Relaxed structures: P-3m1 Ta2C(01-11) on Fm-3m Au(111)

6 cells of Ta2C(01-11) on 14 of Au(111), with [11-2-3] along [10-1]; the film is strained by +0.8% and −2.8% in the plane and +0.6% along its normal. The learned potential PET-MAD placed the film on the substrate, for up to three pairs of terminations. DFT then relaxed up to 6 Å on each side of the interface, with the rest of the substrate held and the rest of the film rigid, and the same atoms of each slab alone.

The interface (70 Au, 30 C and 60 Ta atoms), relaxed in r2SCAN+rVV10:
160
Lattice="-5.8147 0 0 1.4537 -17.6249 0 0 0 35.84" pbc="T T F"
Au -4.359 -15.949 7.09
Au -1.452 -15.949 7.09
Au -2.906 -13.431 7.09
Au 0.001 -13.431 7.09
Au -4.359 -10.913 7.09
Au -1.452 -10.913 7.09
Au -2.906 -8.396 7.09
Au 0.001 -8.396 7.09
Au -4.359 -5.878 7.09
Au -1.452 -5.878 7.09
Au -2.906 -3.36 7.09
Au 0.001 -3.36 7.09
Au -4.359 -0.842 7.09
Au -1.452 -0.842 7.09
Au -2.907 -15.111 9.518
Au 0 -15.111 9.518
Au -4.361 -12.593 9.518
Au -1.454 -12.593 9.518
Au -2.907 -10.075 9.518
Au 0 -10.075 9.518
Au -4.361 -7.558 9.518
Au -1.453 -7.558 9.518
Au -2.907 -5.04 9.518
Au 0 -5.04 9.518
Au -4.361 -2.522 9.518
Au -1.454 -2.522 9.518
Au -2.907 -0.004 9.518
Au 0 -0.004 9.518
Au -2.907 -16.786 11.889
Au 0 -16.786 11.889
Au -4.361 -14.268 11.889
Au -1.454 -14.268 11.889
Au -2.907 -11.75 11.889
Au 0 -11.75 11.889
Au -4.361 -9.232 11.889
Au -1.454 -9.232 11.889
Au -2.907 -6.714 11.889
Au 0 -6.714 11.889
Au -4.361 -4.196 11.889
Au -1.454 -4.196 11.889
Au -2.907 -1.679 11.889
Au 0 -1.679 11.889
Au -1.439 -5.81 14.127
Au -1.456 -15.971 14.191
Au -2.871 -8.428 14.186
Au 0.105 -8.445 14.221
Au -4.273 -5.906 14.229
Au -0.094 -3.286 14.184
Au -4.488 -0.834 14.173
Au -4.375 -15.974 14.342
Au -4.322 -10.984 14.346
Au -1.421 -10.94 14.305
Au -2.96 -3.355 14.293
Au -1.579 -0.827 14.347
Au -2.863 -13.475 14.428
Au 0.08 -13.495 14.402
Au -1.312 -7.38 16.355
Au 0.091 -4.986 16.395
Au -4.526 -2.563 16.525
Au -3.641 -0.021 16.613
Au -1.69 -15.017 16.717
Au -1.119 -12.368 16.713
Au -2.88 -9.67 16.72
Au 0.062 -9.839 16.762
Au -4.276 -7.329 16.844
Au -1.656 -2.609 16.85
Au 1.198 -14.921 16.948
Au -4.007 -12.2 16.946
Au -2.799 -5.039 16.889
Au -0.809 -0.022 16.921
Ta -3.692 -16.728 19.009
Ta -3.007 -13.807 19.022
Ta -2.308 -10.897 19.035
Ta -1.624 -7.953 18.952
Ta -0.887 -4.99 18.988
Ta -0.093 -2.034 19.011
C -1.903 -15.634 19.193
C -1.21 -12.704 19.197
C -0.527 -9.761 19.206
C 0.147 -6.829 19.244
C -4.907 -3.899 19.238
C -4.103 -0.956 19.215
Ta -3.078 -2.828 19.344
Ta -0.85 -17.492 19.357
Ta -0.127 -14.53 19.379
Ta 0.579 -11.597 19.389
Ta -4.523 -8.675 19.387
Ta -3.839 -5.749 19.39
Ta -2.144 -15.59 21.416
Ta -1.426 -12.652 21.425
Ta -0.717 -9.709 21.417
Ta -0.009 -6.781 21.418
Ta -5.082 -3.839 21.421
Ta -4.329 -0.9 21.413
C -1.014 -17.446 21.535
C -0.288 -14.507 21.544
C 0.427 -11.567 21.549
C -4.674 -8.633 21.544
C -3.211 -2.761 21.532
C -3.954 -5.699 21.55
Ta 0.847 -16.362 21.719
Ta -4.242 -13.423 21.723
Ta -3.53 -10.486 21.732
Ta -2.811 -7.551 21.725
Ta -2.084 -4.615 21.721
Ta -1.346 -1.679 21.718
Ta -1.244 -17.393 23.735
Ta -0.517 -14.456 23.735
Ta 0.21 -11.518 23.735
Ta -4.878 -8.581 23.735
Ta -4.151 -5.643 23.735
Ta -3.424 -2.706 23.735
C 0.619 -16.301 23.924
C -4.468 -13.364 23.924
C -3.742 -10.426 23.924
C -3.015 -7.489 23.924
C -2.288 -4.551 23.924
C -1.561 -1.614 23.924
Ta -3.333 -15.208 24.116
Ta -2.606 -12.27 24.116
Ta -1.879 -9.333 24.116
Ta -1.153 -6.396 24.116
Ta -0.426 -3.458 24.116
Ta -5.514 -0.52 24.116
Ta 0.383 -16.246 26.13
Ta -4.705 -13.308 26.13
Ta -3.978 -10.371 26.13
Ta -3.252 -7.433 26.13
Ta -2.525 -4.496 26.13
Ta -1.798 -1.558 26.13
C -3.572 -15.153 26.308
C -2.845 -12.216 26.308
C -2.118 -9.278 26.308
C -1.391 -6.341 26.308
C -0.665 -3.403 26.308
C -5.752 -0.466 26.308
Ta -2.446 -16.997 26.424
Ta -1.719 -14.06 26.424
Ta -0.992 -11.122 26.424
Ta -0.265 -8.185 26.424
Ta -5.353 -5.247 26.424
Ta -4.626 -2.31 26.424
Ta -3.686 -15.114 28.439
Ta -2.959 -12.177 28.439
Ta -2.232 -9.239 28.439
Ta -1.506 -6.302 28.439
Ta -0.779 -3.364 28.439
Ta -0.052 -0.427 28.439
C -2.601 -16.947 28.74
Ta -0.812 -15.834 28.699
C -1.874 -14.009 28.74
Ta -0.085 -12.897 28.699
C -1.147 -11.072 28.74
Ta 0.642 -9.959 28.699
C -0.42 -8.134 28.74
Ta -4.446 -7.022 28.699
C 0.307 -5.197 28.74
Ta -3.719 -4.085 28.699
C -4.781 -2.259 28.74
Ta -2.993 -1.147 28.699

The strained slab of P-3m1 Ta2C(01-11) alone (30 C and 60 Ta atoms), relaxed in r2SCAN+rVV10:
90
Lattice="-5.8147 0 0 1.4537 -17.6249 0 0 0 23.04" pbc="T T F"
Ta -3.794 -16.773 6.727
C -1.972 -15.674 6.657
Ta -3.067 -13.835 6.727
C -1.245 -12.737 6.657
Ta -2.34 -10.898 6.727
C -0.518 -9.799 6.657
Ta -1.613 -7.961 6.727
C 0.208 -6.862 6.657
Ta -0.886 -5.023 6.727
C -4.879 -3.924 6.657
Ta -0.16 -2.086 6.727
C -4.152 -0.987 6.657
Ta -0.896 -17.509 7.001
Ta -0.169 -14.571 7.001
Ta 0.557 -11.634 7.001
Ta -4.53 -8.696 7.001
Ta -3.804 -5.759 7.001
Ta -3.077 -2.821 7.001
Ta -2.172 -15.61 8.993
Ta -1.445 -12.672 8.993
Ta -0.718 -9.735 8.993
Ta 0.009 -6.797 8.993
Ta -5.079 -3.86 8.993
Ta -4.352 -0.922 8.993
C -1.046 -17.464 9.154
C -0.319 -14.526 9.154
C 0.408 -11.589 9.154
C -4.68 -8.651 9.154
C -3.953 -5.714 9.154
C -3.226 -2.776 9.154
Ta 0.814 -16.378 9.336
Ta -4.274 -13.441 9.336
Ta -3.547 -10.503 9.336
Ta -2.821 -7.566 9.336
Ta -2.094 -4.628 9.336
Ta -1.367 -1.691 9.336
Ta -1.273 -17.411 11.331
Ta -0.546 -14.474 11.331
Ta 0.181 -11.537 11.331
Ta -4.907 -8.599 11.331
Ta -4.18 -5.662 11.331
Ta -3.454 -2.724 11.331
C 0.59 -16.319 11.52
C -4.498 -13.382 11.52
C -3.771 -10.444 11.52
C -3.044 -7.507 11.52
C -2.317 -4.569 11.52
C -1.591 -1.632 11.52
Ta -3.363 -15.226 11.712
Ta -2.636 -12.289 11.712
Ta -1.909 -9.351 11.712
Ta -1.182 -6.414 11.712
Ta -0.455 -3.476 11.712
Ta -5.543 -0.539 11.712
Ta 0.353 -16.264 13.726
Ta 1.08 -13.327 13.726
Ta -4.008 -10.389 13.726
Ta -3.281 -7.452 13.726
Ta -2.554 -4.514 13.726
Ta -1.827 -1.577 13.726
C -3.602 -15.171 13.905
C -2.875 -12.234 13.905
C -2.148 -9.296 13.905
C -1.421 -6.359 13.905
C -0.694 -3.421 13.905
C 0.033 -0.484 13.905
Ta -2.475 -17.016 14.02
Ta -1.748 -14.078 14.02
Ta -1.022 -11.141 14.02
Ta -0.295 -8.203 14.02
Ta 0.432 -5.266 14.02
Ta -4.656 -2.328 14.02
Ta -3.716 -15.132 16.035
Ta -2.989 -12.195 16.035
Ta -2.262 -9.258 16.035
Ta -1.535 -6.32 16.035
Ta -0.808 -3.382 16.035
Ta -0.082 -0.445 16.035
C -2.63 -16.965 16.336
Ta -0.842 -15.853 16.295
C -1.903 -14.027 16.336
Ta -0.115 -12.915 16.295
C -1.177 -11.09 16.336
Ta 0.612 -9.978 16.295
C -0.45 -8.153 16.336
Ta -4.476 -7.04 16.295
C 0.277 -5.215 16.336
Ta -3.749 -4.103 16.295
C -4.811 -2.278 16.336
Ta -3.022 -1.165 16.295
